Relaxed point defects in SiO2 (C2/c)

Each is one defect in a periodic cell, named by the atoms that it adds and removes. Nearby atoms may have rearranged, and its site needn't be the most stable one. Unless it was free, the lattice is the bulk crystal's, which may come from another functional.

Zn in place of one Si atom (O48Si23Zn, charge -1, atomic moments summing to 0.9 μB), relaxed in r2SCAN:
72
Lattice="0 -9.7343 0 5.4785 -4.8672 -6.7682 8.3071 0 6.8049" pbc="T T T"
O 5.162 -13.517 -5.657
O 5.377 -8.638 -5.447
Si 4.136 -9.589 -5.062
O 7.854 -9.21 -4.565
Si 8.243 -10.792 -4.435
O 7.798 -14.177 -4.335
Si 8.147 -5.993 -4.338
O 4.562 -5.679 -3.853
O 4.59 -10.536 -3.839
O 7.827 -11.323 -2.952
O 7.793 -6.607 -2.875
Si 4.153 -11 -2.357
Si 4.205 -6.088 -2.339
O 2.544 -10.963 -2.25
O 9.521 -13.232 -2.096
O 9.494 -8.471 -2.055
O 4.627 -7.627 -2.11
O 2.627 -5.876 -2.099
O 4.63 -2.785 -2.117
Si 8.263 -12.295 -1.74
Si 8.243 -7.534 -1.647
Si 1.386 -4.963 -1.636
O 11.922 -12.493 -1.256
O 4.905 -10.074 -1.252
O 11.895 -7.652 -1.257
O 5.044 -5.209 -1.263
O 7.036 -3.5 -1.287
O 6.986 -8.451 -1.203
Si 12.367 -10.969 -1
Si 5.376 -8.548 -1.009
Si 12.316 -6.118 -0.983
Si 5.456 -3.668 -1.044
O 2.054 -8.978 -0.69
O 8.694 -11.379 -0.475
O 8.728 -6.58 -0.428
O 1.826 -3.988 -0.422
O 11.977 -10.507 0.495
O 5.013 -8.074 0.491
O 11.855 -5.766 0.523
O 5.081 -3.228 0.462
Si 8.324 -10.956 1.029
Zn 1.507 -8.396 1.003
O 2.021 -6.614 1.112
Si 8.355 -6.12 1.07
Si 1.486 -3.538 1.098
O 8.803 -9.427 1.219
O 6.733 -11.075 1.28
O 6.767 -6.258 1.268
O 8.753 -4.581 1.321
O 1.839 -1.977 1.304
Si 5.512 -7.154 1.724
Si 12.364 -4.767 1.707
Si 5.493 -2.287 1.712
O 9.112 -11.87 2.111
O 11.18 -8.681 2.177
O 9.153 -7.018 2.156
O 4.373 -6.135 2.22
O 11.122 -3.848 2.194
O 4.259 -1.37 2.157
Si 9.579 -8.562 2.349
Si 9.544 -3.663 2.4
O 5.99 -8.121 2.932
O 5.954 -3.236 2.94
O 9.117 -9.084 3.794
O 9.176 -4.057 3.921
Si 5.627 -8.534 4.448
Si 5.605 -3.694 4.448
O 6.087 -5.214 4.671
O 6.046 -0.334 4.702
Si 9.68 -9.945 5.058
O 8.477 -5.937 5.576
O 8.429 -1.096 5.593

Zn in place of one Si atom (O48Si23Zn, charge +1, atomic moments summing to 2.6 μB), loosely relaxed in r2SCAN:
72
Lattice="0 -9.7343 0 5.4785 -4.8672 -6.7682 8.3071 0 6.8049" pbc="T T T"
O 5.485 -13.189 -5.744
O 5.344 -8.661 -5.521
Si 4.109 -9.593 -5.075
O 7.7 -14.275 -4.632
O 7.751 -9.387 -4.625
Si 8.267 -10.89 -4.385
Si 8.135 -6.083 -4.394
O 4.594 -10.533 -3.849
O 4.734 -5.719 -3.775
O 7.824 -11.399 -2.922
O 7.76 -6.537 -2.893
Si 4.202 -10.99 -2.352
Si 4.189 -6.143 -2.292
O 2.598 -10.88 -2.169
O 2.596 -5.939 -2.18
O 9.501 -13.272 -2.101
O 9.501 -8.413 -2.126
O 4.651 -2.791 -2.146
O 4.585 -7.677 -2.034
Si 8.261 -12.336 -1.674
Si 8.262 -7.478 -1.673
Si 1.349 -5.051 -1.661
O 11.943 -7.682 -1.316
O 11.878 -12.527 -1.201
O 4.976 -10.1 -1.234
O 7.025 -8.417 -1.221
O 4.986 -5.21 -1.233
O 7.026 -3.545 -1.248
Si 12.333 -6.148 -1.053
Si 12.322 -10.989 -0.995
Si 5.437 -8.575 -0.979
Si 5.434 -3.664 -1.03
O 1.933 -8.994 -0.503
O 8.761 -6.536 -0.454
O 1.844 -4.106 -0.452
O 8.693 -11.396 -0.428
O 11.79 -5.739 0.437
O 11.933 -10.531 0.503
O 5.069 -8.104 0.524
O 5.028 -3.204 0.456
Si 8.256 -10.888 1.036
Si 1.636 -8.452 0.98
Si 8.39 -6.084 1.048
Si 1.457 -3.641 1.048
O 6.662 -11.005 1.235
O 2.124 -6.943 1.211
O 8.778 -9.387 1.275
O 6.796 -6.216 1.251
O 8.829 -4.543 1.287
O 1.878 -2.101 1.265
Si 5.57 -7.139 1.727
Zn 12.41 -4.51 1.725
Si 5.477 -2.27 1.697
O 8.92 -11.81 2.208
O 11.182 -8.663 2.18
O 9.168 -6.97 2.157
O 4.383 -6.146 2.191
O 4.25 -1.351 2.174
Si 9.59 -8.509 2.374
Si 9.413 -3.583 2.441
O 11.04 -3.439 2.388
O 5.979 -3.237 2.896
O 6.024 -8.074 2.966
O 9.199 -8.978 3.873
O 9.113 -4.123 3.924
Si 5.61 -3.709 4.398
Si 5.614 -8.533 4.454
O 6.064 -5.236 4.656
O 6.056 -0.345 4.66
Si 9.695 -9.922 5.081
O 8.447 -6.01 5.588
O 8.448 -1.072 5.604

Zn in place of one Si atom (O48Si23Zn, charge +3, atomic moments summing to 0.9 μB), loosely relaxed in r2SCAN:
72
Lattice="0 -9.7343 0 5.4785 -4.8672 -6.7682 8.3071 0 6.8049" pbc="T T T"
O 5.31 -13.907 -5.434
O 7.156 -11.847 -5.359
O 5.307 -8.52 -5.401
O 7.862 -14.273 -4.681
O 7.668 -9.413 -4.613
Si 8.108 -10.945 -4.371
Si 8.233 -6.083 -4.378
O 4.8 -4.237 -4.182
O 4.473 -10.625 -3.902
O 4.892 -5.687 -3.756
O 7.806 -11.34 -2.85
O 7.749 -6.458 -2.899
Si 4.176 -10.952 -2.332
O 9.608 -8.219 -2.272
O 2.629 -5.718 -2.306
Si 4.203 -6.005 -2.181
O 9.431 -13.306 -2.091
O 2.613 -10.704 -2.071
O 4.628 -7.551 -2.136
O 4.54 -2.745 -1.98
Si 8.316 -7.372 -1.696
Si 8.257 -12.306 -1.642
O 5.101 -10.023 -1.404
O 11.838 -12.504 -1.308
O 7.096 -8.336 -1.251
O 11.965 -7.615 -1.226
O 6.992 -3.458 -1.183
Si 12.347 -11.004 -1.102
Si 5.497 -8.504 -1.088
Si 12.32 -6.027 -1.111
O 4.969 -5.14 -1.099
Si 5.421 -3.595 -0.921
O 1.656 -8.824 -0.465
O 8.772 -6.432 -0.453
O 8.777 -11.374 -0.421
O 1.722 -4.106 -0.446
O 12.005 -10.457 0.391
O 4.99 -8.139 0.393
O 11.883 -5.613 0.408
O 5.101 -3.208 0.617
Si 8.318 -10.809 1.001
Si 8.264 -6.043 1.032
O 6.698 -10.867 1.143
Si 1.511 -8.528 1.082
Si 1.48 -3.616 1.06
O 8.901 -9.329 1.215
O 6.701 -6.333 1.211
O 1.964 -2.095 1.268
O 8.406 -4.463 1.404
Si 5.426 -7.211 1.642
Si 12.424 -9.651 1.697
Zn 12.351 -6.884 1.676
Si 5.608 -2.156 1.706
O 4.185 -6.254 2.029
O 11.255 -8.512 2.095
O 9.21 -6.862 2.089
O 8.833 -11.751 2.239
Si 9.59 -8.404 2.334
O 4.362 -1.407 2.341
Si 8.276 -3.461 2.638
O 5.874 -8.122 2.888
O 6.465 -3.126 2.925
O 9.259 -8.866 3.823
O 8.911 -3.994 3.984
Si 5.529 -8.541 4.397
Si 5.704 -3.627 4.446
O 6.114 -5.166 4.58
O 6.006 -0.345 4.565
Si 9.652 -9.798 5.082
Si 9.596 -4.983 5.076
O 8.472 -6.071 5.461
O 8.428 -1.031 5.475

Bi in place of one Si atom (BiO48Si23, charge +1), loosely relaxed in r2SCAN:
72
Lattice="0 -9.7343 0 5.4785 -4.8672 -6.7682 8.3071 0 6.8049" pbc="T T T"
O 5.514 -13.037 -5.654
O 5.347 -8.674 -5.505
Si 4.109 -9.609 -5.074
Bi 4.113 -4.603 -5.078
O 7.63 -14.292 -4.621
O 7.773 -9.386 -4.643
Si 8.313 -10.881 -4.398
Si 8.107 -6.093 -4.386
O 4.562 -10.533 -3.828
O 4.868 -5.863 -3.703
O 7.849 -11.396 -2.94
O 7.748 -6.569 -2.889
Si 4.174 -11.007 -2.337
O 2.631 -5.837 -2.274
Si 4.213 -6.149 -2.207
O 4.629 -2.823 -2.179
O 9.512 -13.258 -2.092
O 2.568 -10.907 -2.13
O 9.507 -8.443 -2.131
O 4.537 -7.69 -1.941
Si 8.26 -12.325 -1.676
Si 1.394 -9.896 -1.685
Si 8.262 -7.514 -1.675
O 11.982 -7.69 -1.4
O 7.011 -3.527 -1.26
O 11.893 -12.561 -1.161
O 4.961 -10.126 -1.217
O 7.015 -8.442 -1.22
Si 12.307 -6.149 -1.139
O 4.971 -5.21 -1.144
Si 12.349 -11.009 -1.005
Si 5.42 -3.661 -1.024
Si 5.431 -8.605 -0.933
O 1.982 -8.971 -0.492
O 8.776 -6.57 -0.461
O 1.822 -4.106 -0.47
O 8.672 -11.395 -0.413
O 11.654 -5.863 0.359
O 4.982 -3.144 0.43
O 11.965 -10.535 0.487
O 5.104 -8.123 0.576
Si 8.215 -10.884 1.048
Si 1.668 -8.423 0.98
Si 8.42 -6.093 1.036
Si 1.457 -3.652 1.039
O 6.616 -10.966 1.214
O 2.235 -6.944 1.176
O 6.828 -6.197 1.238
O 8.755 -9.388 1.291
O 8.901 -4.559 1.268
O 1.852 -2.104 1.262
Si 5.603 -7.108 1.741
Si 5.447 -2.243 1.684
O 8.82 -11.814 2.238
O 11.177 -8.676 2.162
O 9.195 -6.972 2.156
O 4.434 -6.097 2.211
O 4.221 -1.333 2.184
O 11.016 -3.315 2.321
Si 9.588 -8.521 2.379
Si 9.382 -3.56 2.439
O 5.948 -3.256 2.851
O 6.071 -8.007 2.996
O 9.216 -8.977 3.886
O 9.054 -4.112 3.907
Si 5.625 -8.527 4.448
Si 5.614 -3.74 4.357
O 6.083 -5.261 4.644
O 6.069 -0.343 4.567
Si 9.647 -5.03 5.104
O 8.477 -6.044 5.554
O 8.411 -0.968 5.697

Bi in place of one Si atom (BiO48Si23, charge -1), loosely relaxed in r2SCAN:
72
Lattice="0 -9.7343 0 5.4785 -4.8672 -6.7682 8.3071 0 6.8049" pbc="T T T"
O 5.489 -13.17 -6.068
O 5.465 -8.801 -5.389
Si 4.165 -9.7 -5.132
O 7.94 -9.429 -4.715
Bi 4.066 -4.265 -4.74
O 7.512 -14.238 -4.629
Si 8.321 -10.973 -4.437
Si 8.003 -6.02 -4.364
O 4.522 -10.774 -3.955
O 5.16 -5.862 -3.564
O 7.803 -11.411 -2.964
O 7.811 -6.505 -2.839
Si 4.2 -11.094 -2.399
O 2.613 -10.932 -2.199
Si 4.412 -6.161 -2.211
O 2.812 -5.807 -2.232
O 4.598 -2.903 -2.095
O 9.526 -8.365 -1.995
O 9.501 -13.164 -1.927
O 4.527 -7.737 -1.892
O 11.469 -5.194 -1.8
Si 1.537 -4.902 -1.841
Si 1.451 -9.924 -1.696
Si 8.218 -12.246 -1.632
Si 8.262 -7.436 -1.603
O 5.083 -10.193 -1.386
O 7.019 -8.396 -1.186
O 12.005 -7.637 -1.233
O 6.995 -3.47 -1.197
Si 5.435 -8.671 -0.963
O 5.046 -5.263 -0.977
Si 5.422 -3.696 -0.921
Si 12.386 -6.11 -0.816
O 2.156 -9.073 -0.512
O 1.858 -4.034 -0.506
O 8.543 -11.22 -0.426
O 8.713 -6.477 -0.379
O 12.096 -10.462 0.314
O 4.993 -3.107 0.514
O 5.007 -8.361 0.56
O 12.057 -5.872 0.713
Si 1.586 -8.443 0.867
Si 1.536 -3.683 1.039
Si 8.111 -10.775 1.066
O 2.187 -6.966 1.137
O 6.501 -10.789 1.17
Si 8.31 -6.151 1.153
O 10.554 -3.35 1.227
O 8.734 -9.313 1.334
O 6.804 -6.641 1.334
O 1.85 -2.133 1.312
O 8.293 -4.589 1.507
Si 5.376 -2.084 1.71
Si 5.514 -7.447 1.786
O 11.226 -8.787 2.128
O 4.119 -1.188 2.123
O 8.581 -11.767 2.245
O 9.307 -6.937 2.173
Si 9.293 -3.485 2.166
O 4.431 -6.347 2.259
Si 9.662 -8.499 2.392
O 5.871 -8.431 2.997
O 5.874 -2.971 2.963
O 9.552 -3.918 3.719
O 9.31 -8.94 3.902
Si 5.636 -3.56 4.446
O 6.135 -5.095 4.521
Si 5.592 -8.566 4.577
O 6.542 -7.526 5.341
O 8.563 -5.839 5.274
Si 6.981 -6.008 5.569
O 8.483 -1.027 5.599

Bi in place of one Si atom (BiO48Si23, charge -3), loosely relaxed in r2SCAN:
72
Lattice="0 -9.7343 0 5.4785 -4.8672 -6.7682 8.3071 0 6.8049" pbc="T T T"
O 5.477 -8.844 -5.323
Si 4.155 -9.726 -5.096
Bi 4.341 -4.268 -4.775
O 7.474 -14.229 -4.688
O 7.965 -9.439 -4.71
Si 8.32 -10.996 -4.417
Si 7.989 -5.964 -4.425
O 4.496 -10.79 -3.887
O 5.133 -6.01 -3.577
O 7.83 -11.363 -2.911
O 7.838 -6.511 -2.884
Si 4.17 -11.066 -2.325
Si 11.057 -13.489 -2.179
Si 4.348 -6.211 -2.23
O 2.751 -5.914 -2.16
O 2.609 -10.81 -2.089
O 4.54 -2.872 -1.989
O 9.491 -13.183 -1.909
O 9.493 -8.412 -1.941
O 4.468 -7.782 -1.85
Si 1.553 -4.857 -1.909
O 11.356 -5.3 -1.84
Si 8.21 -12.269 -1.627
Si 8.264 -7.422 -1.637
O 5.109 -10.198 -1.323
O 7.005 -8.367 -1.221
O 11.937 -7.738 -1.178
O 6.976 -3.508 -1.245
O 5.018 -5.283 -1.022
Si 5.444 -8.659 -0.945
Si 12.325 -6.197 -0.873
Si 5.413 -3.726 -0.907
O 1.756 -8.983 -0.49
O 1.825 -4.081 -0.499
O 8.479 -11.272 -0.393
O 8.647 -6.446 -0.394
O 0.093 -6.988 0.029
O 11.96 -10.358 0.344
O 5.099 -8.315 0.58
O 5.08 -3.21 0.576
O 12.142 -5.869 0.658
Si 1.07 -8.156 0.768
O 10.751 -13.047 1.092
Si 8.149 -10.823 1.115
Si 1.536 -3.713 1.051
O 2.19 -7.034 1.245
Si 8.358 -6.121 1.165
O 6.558 -10.911 1.349
O 8.736 -9.327 1.298
O 1.862 -2.164 1.284
O 6.846 -6.563 1.454
O 8.488 -4.567 1.527
Si 5.544 -7.408 1.833
Si 5.394 -2.208 1.821
O 9.373 -6.961 2.108
Si 9.563 -3.463 2.109
O 4.132 -1.275 2.111
O 8.788 -11.768 2.238
O 11.242 -8.796 2.233
O 4.442 -6.319 2.265
Si 9.667 -8.522 2.369
O 5.835 -8.459 3.001
O 5.847 -3.148 3.052
O 9.899 -3.803 3.667
O 9.215 -8.964 3.841
Si 5.614 -3.795 4.552
O 6.019 -5.319 4.725
O 8.422 -5.538 4.884
Si 9.629 -9.903 5.097
O 6.599 -7.674 5.329
O 8.392 -1.14 5.407
Si 7.217 -6.237 5.812

Bi in place of one Si atom (BiO48Si23, charge -2, atomic moments summing to 0.7 μB), loosely relaxed in r2SCAN:
72
Lattice="0 -9.7343 0 5.4785 -4.8672 -6.7682 8.3071 0 6.8049" pbc="T T T"
O 7.002 -10.491 -5.45
O 5.37 -8.566 -5.421
O 5.107 -13.218 -5.227
Si 4.156 -9.547 -5.1
Si 4.092 -4.653 -5.021
O 7.602 -14.279 -4.41
Si 8.209 -10.571 -4.351
Si 8.056 -6.054 -4.385
O 8.213 -8.925 -4.331
O 4.609 -10.542 -3.921
O 4.488 -5.69 -3.828
O 7.861 -11.269 -2.914
O 7.853 -6.572 -2.834
O 2.571 -11.188 -2.533
Si 4.19 -11.103 -2.483
Si 4.207 -6.108 -2.316
O 4.685 -2.871 -2.183
O 4.597 -7.662 -2.104
O 9.527 -13.202 -2.026
O 2.637 -5.89 -1.986
O 9.519 -8.493 -1.936
Si 1.56 -10.162 -1.766
Si 8.271 -12.25 -1.701
Si 8.246 -7.541 -1.637
Si 1.407 -4.91 -1.584
O 4.989 -10.173 -1.397
O 11.946 -12.443 -1.297
O 5.1 -5.254 -1.256
O 7.06 -3.474 -1.254
O 6.98 -8.468 -1.223
O 11.893 -7.597 -1.237
Si 5.372 -8.641 -1.069
Si 5.48 -3.698 -1.052
Si 12.381 -10.917 -1.022
Si 12.409 -6.083 -0.999
O 2.476 -9.599 -0.615
O 8.684 -11.323 -0.432
O 8.706 -6.629 -0.365
O 1.876 -3.891 -0.44
O 11.941 -10.434 0.445
O 4.985 -8.211 0.446
O 5.073 -3.248 0.443
O 12.073 -5.601 0.491
Bi 1.608 -8.067 0.705
Si 8.264 -10.959 1.08
Si 8.279 -6.184 1.117
O 6.688 -6.354 1.242
Si 1.554 -3.759 1.2
O 6.667 -11.067 1.258
O 1.774 -2.112 1.343
O 8.746 -9.455 1.389
O 8.609 -4.631 1.376
Si 5.412 -7.236 1.664
Si 5.412 -2.271 1.691
O 4.241 -6.204 2.035
O 8.995 -11.933 2.138
O 11.179 -8.649 2.132
O 4.195 -1.33 2.09
O 9.08 -7.045 2.24
O 10.997 -3.942 2.177
Si 9.604 -8.565 2.443
Si 9.45 -3.717 2.421
O 5.885 -8.134 2.921
O 5.887 -3.173 2.955
O 9.127 -4.092 3.949
O 9.338 -9.037 3.953
Si 5.62 -8.516 4.461
Si 5.607 -3.646 4.47
O 6.141 -5.163 4.617
O 6.1 -0.298 4.703
O 8.502 -1.184 5.466
O 8.496 -5.903 5.615

Bi in place of one Si atom (BiO48Si23, atomic moments summing to 0.9 μB), loosely relaxed in r2SCAN:
72
Lattice="0 -9.7343 0 5.4785 -4.8672 -6.7682 8.3071 0 6.8049" pbc="T T T"
O 5.493 -13.115 -5.85
O 5.37 -8.668 -5.486
Si 4.127 -9.609 -5.095
Bi 4.065 -4.55 -4.947
O 7.567 -14.281 -4.605
O 7.781 -9.409 -4.633
Si 8.314 -10.912 -4.406
Si 8.073 -6.066 -4.378
O 4.581 -10.552 -3.86
O 5.01 -5.939 -3.63
O 7.875 -11.41 -2.93
O 7.782 -6.567 -2.873
Si 4.196 -11.03 -2.369
O 2.696 -5.831 -2.271
O 2.599 -10.921 -2.151
Si 4.286 -6.178 -2.202
O 4.643 -2.853 -2.203
O 9.515 -13.274 -2.057
O 9.532 -8.44 -2.098
O 4.529 -7.728 -1.886
Si 8.267 -12.33 -1.652
Si 1.431 -9.91 -1.675
Si 8.281 -7.512 -1.657
Si 1.396 -5.027 -1.721
O 11.889 -12.508 -1.201
O 5.006 -10.164 -1.25
O 7.035 -8.453 -1.218
O 7.008 -3.52 -1.234
Si 12.387 -10.98 -1.056
Si 12.329 -6.122 -1.1
O 4.985 -5.229 -1.086
Si 5.413 -3.673 -1.018
Si 5.451 -8.642 -0.923
O 2.076 -9.024 -0.482
O 1.845 -4.124 -0.458
O 8.656 -11.39 -0.386
O 8.772 -6.564 -0.439
O 11.688 -5.809 0.345
O 12.004 -10.479 0.425
O 4.945 -3.11 0.413
O 5.14 -8.161 0.588
Si 1.616 -8.437 0.95
Si 1.477 -3.664 1.048
O 6.544 -10.896 1.145
Si 8.152 -10.862 1.06
Si 8.434 -6.076 1.061
O 2.23 -6.972 1.185
O 8.74 -9.385 1.319
O 6.84 -6.207 1.259
O 8.88 -4.541 1.3
O 1.876 -2.121 1.271
Si 5.61 -7.121 1.739
Si 5.402 -2.188 1.658
O 11.184 -8.695 2.147
O 9.204 -6.974 2.171
O 4.436 -6.11 2.192
O 10.91 -3.051 2.185
O 4.189 -1.265 2.158
O 8.609 -2.076 2.287
Si 9.602 -8.521 2.392
Si 9.368 -3.479 2.431
O 5.894 -3.197 2.827
O 6.052 -8.019 2.997
O 9.263 -8.962 3.907
O 9.135 -4.083 3.903
Si 5.639 -3.698 4.345
Si 5.632 -8.53 4.459
O 6.134 -5.221 4.584
O 6.111 -0.33 4.558
O 6.537 -2.798 5.34
O 8.515 -6.038 5.496
O 8.453 -1.001 5.656

Cr in place of one Si atom (CrO48Si23, charge +2), loosely relaxed in r2SCAN:
72
Lattice="0 -9.7343 0 5.4785 -4.8672 -6.7682 8.3071 0 6.8049" pbc="T T T"
O 5.377 -13.491 -5.51
O 5.333 -8.621 -5.516
Si 4.109 -9.576 -5.076
Cr 4.11 -4.709 -5.074
O 7.724 -14.276 -4.609
O 7.734 -9.373 -4.627
Si 8.196 -10.892 -4.383
Si 8.175 -6.094 -4.388
O 4.579 -10.526 -3.852
O 4.557 -5.678 -3.819
O 7.788 -11.372 -2.905
O 7.766 -6.536 -2.897
Si 4.21 -10.976 -2.347
Si 4.171 -6.147 -2.2
O 9.494 -13.25 -2.113
O 2.612 -10.837 -2.136
O 9.491 -8.41 -2.138
O 4.63 -7.663 -2.083
O 2.593 -5.943 -2.143
O 4.634 -2.791 -2.148
Si 8.262 -12.308 -1.674
Si 8.262 -7.475 -1.674
Si 1.346 -5.018 -1.662
O 11.895 -7.665 -1.261
O 11.89 -12.526 -1.198
O 4.998 -10.096 -1.238
O 7.035 -8.412 -1.209
O 5.017 -5.194 -1.248
O 7.031 -3.516 -1.235
Si 12.315 -10.977 -1
Si 5.452 -8.573 -0.988
Si 5.443 -3.641 -1.022
O 1.833 -8.942 -0.473
O 8.756 -6.534 -0.451
O 1.833 -4.08 -0.452
O 8.734 -11.372 -0.442
O 11.948 -10.526 0.505
O 5.035 -8.088 0.495
O 11.973 -5.674 0.47
O 5.041 -3.197 0.469
Si 8.329 -10.892 1.037
Si 1.613 -8.477 1.029
Si 8.348 -6.094 1.041
Si 1.451 -3.619 1.051
O 6.745 -11.051 1.271
O 8.792 -9.373 1.28
O 1.927 -6.939 1.268
O 6.76 -6.212 1.253
O 8.797 -4.541 1.263
O 1.874 -2.076 1.27
Si 5.527 -7.14 1.718
Si 5.519 -2.271 1.705
O 9.173 -6.942 2.149
O 9.121 -11.807 2.153
O 11.192 -8.622 2.171
O 4.301 -6.186 2.153
O 11.144 -3.766 2.171
O 4.285 -1.344 2.17
Si 9.596 -8.485 2.37
Si 9.431 -3.611 2.394
O 6.013 -3.219 2.928
O 6.007 -8.065 2.954
O 9.212 -8.945 3.873
O 9.204 -4.074 3.896
Si 5.603 -8.508 4.444
Si 5.594 -3.706 4.41
O 6.048 -5.23 4.66
O 6.029 -0.328 4.67
Si 9.699 -9.885 5.081
O 8.436 -5.974 5.556
Si 6.876 -1.281 5.621
O 8.454 -1.081 5.557

Cr in place of one Si atom (CrO48Si23, charge -2, atomic moments summing to 3.4 μB), loosely relaxed in r2SCAN:
72
Lattice="0 -9.7343 0 5.4785 -4.8672 -6.7682 8.3071 0 6.8049" pbc="T T T"
O 5.389 -8.741 -5.451
Si 4.11 -9.646 -5.068
Cr 4.121 -4.576 -5.073
O 5.535 -12.949 -5.035
O 7.856 -9.373 -4.717
O 7.801 -14.281 -4.621
Si 8.089 -6.102 -4.404
O 4.949 -5.915 -3.867
O 4.473 -10.499 -3.752
O 7.903 -11.301 -2.954
O 7.762 -6.602 -2.899
Si 4.351 -6.155 -2.44
Si 4.087 -10.98 -2.269
O 2.742 -5.901 -2.227
O 9.492 -8.485 -2.14
O 4.493 -2.79 -2.056
O 9.534 -13.154 -2.023
O 2.51 -10.801 -1.981
O 4.584 -7.707 -1.995
Si 1.475 -5.008 -1.81
Si 8.261 -12.232 -1.681
Si 8.259 -7.54 -1.682
O 12.015 -12.536 -1.262
O 11.905 -7.707 -1.327
O 5.081 -5.238 -1.276
O 6.989 -3.422 -1.34
O 4.949 -10.124 -1.18
O 7.021 -8.48 -1.229
Si 12.433 -10.993 -1.057
Si 5.415 -3.685 -1.073
Si 5.422 -8.594 -0.961
Si 12.161 -6.15 -0.916
O 8.758 -6.608 -0.461
O 1.824 -4.085 -0.515
O 8.618 -11.299 -0.409
O 1.64 -8.92 -0.351
O 12.062 -10.518 0.431
O 11.571 -5.874 0.508
O 5.063 -3.288 0.454
O 5.111 -8.126 0.552
Si 8.452 -6.091 1.044
Si 1.47 -3.657 1
Si 8.168 -10.88 1.089
O 6.561 -10.984 1.204
Si 1.484 -8.375 1.181
O 2.319 -6.97 1.168
O 8.768 -4.536 1.239
O 1.854 -2.111 1.229
O 6.861 -6.288 1.264
O 8.665 -9.368 1.351
Si 5.615 -7.163 1.746
Si 5.451 -2.321 1.683
O 11.022 -3.209 1.775
O 11.131 -8.748 2.107
O 8.747 -11.83 2.237
O 9.201 -6.975 2.177
O 4.492 -6.104 2.221
Si 9.568 -3.508 2.249
O 4.199 -1.458 2.167
Si 2.883 -6.013 2.32
Si 9.57 -8.525 2.411
O 5.964 -3.273 2.884
O 6.01 -8.122 2.981
O 9.342 -4.07 3.768
O 9.202 -8.954 3.922
Si 5.618 -3.735 4.392
Si 5.631 -8.549 4.493
O 6.087 -5.264 4.63
O 5.958 -0.372 4.679
Si 9.549 -9.87 5.224
O 8.531 -5.958 5.41
O 8.293 -1.054 5.623

Cr in place of one Si atom (CrO48Si23, charge -1, atomic moments summing to 2.7 μB), loosely relaxed in r2SCAN:
72
Lattice="0 -9.7343 0 5.4785 -4.8672 -6.7682 8.3071 0 6.8049" pbc="T T T"
O 5.195 -13.621 -5.77
O 5.383 -8.621 -5.44
Si 4.143 -9.577 -5.064
O 7.877 -9.143 -4.523
O 7.838 -14.144 -4.438
Si 8.165 -5.963 -4.357
Si 8.249 -10.721 -4.343
O 4.554 -5.662 -3.87
O 4.607 -10.521 -3.842
O 7.808 -6.536 -2.874
O 7.877 -11.234 -2.848
Si 4.16 -10.999 -2.369
Si 4.208 -6.073 -2.357
O 2.55 -11.018 -2.296
O 9.527 -13.233 -2.107
O 9.452 -8.475 -2.082
O 4.606 -7.618 -2.127
O 2.634 -5.875 -2.074
O 4.67 -2.773 -2.133
Si 8.295 -12.285 -1.701
Si 8.23 -7.502 -1.661
Si 1.394 -4.955 -1.621
O 11.932 -12.496 -1.269
O 4.879 -10.054 -1.254
O 11.826 -7.674 -1.256
O 5.064 -5.201 -1.288
O 7.058 -3.492 -1.282
O 6.963 -8.408 -1.221
Si 5.476 -3.662 -1.054
Si 12.362 -10.968 -1.005
Si 5.358 -8.527 -1.019
Si 12.287 -6.151 -1
O 1.978 -9.136 -0.647
O 8.754 -11.423 -0.415
O 8.73 -6.581 -0.42
O 1.84 -4 -0.393
O 5.082 -3.227 0.448
O 11.988 -10.5 0.493
O 4.984 -8.036 0.478
O 11.825 -5.796 0.505
Cr 1.51 -8.354 0.944
Si 8.341 -10.97 1.066
Si 8.356 -6.124 1.08
Si 1.494 -3.518 1.119
O 8.805 -9.435 1.23
O 6.747 -11.095 1.287
O 1.936 -6.588 1.304
O 6.764 -6.249 1.265
O 8.76 -4.587 1.342
O 1.838 -1.953 1.302
Si 5.497 -7.131 1.721
Si 12.367 -4.778 1.661
Si 5.495 -2.297 1.706
O 4.272 -1.363 2.143
O 9.117 -11.87 2.163
O 11.182 -8.677 2.176
O 9.139 -7.029 2.174
O 4.366 -6.102 2.224
O 11.142 -3.836 2.16
Si 9.581 -8.57 2.361
Si 9.568 -3.665 2.408
O 5.978 -8.114 2.916
O 5.933 -3.258 2.932
O 9.134 -9.117 3.802
O 9.209 -4.054 3.932
Si 5.633 -8.535 4.436
Si 5.564 -3.714 4.435
O 6.061 -5.229 4.667
O 6.049 -0.337 4.686
Si 9.657 -10.048 5.036
O 8.4 -1.213 5.523
O 8.476 -5.929 5.576
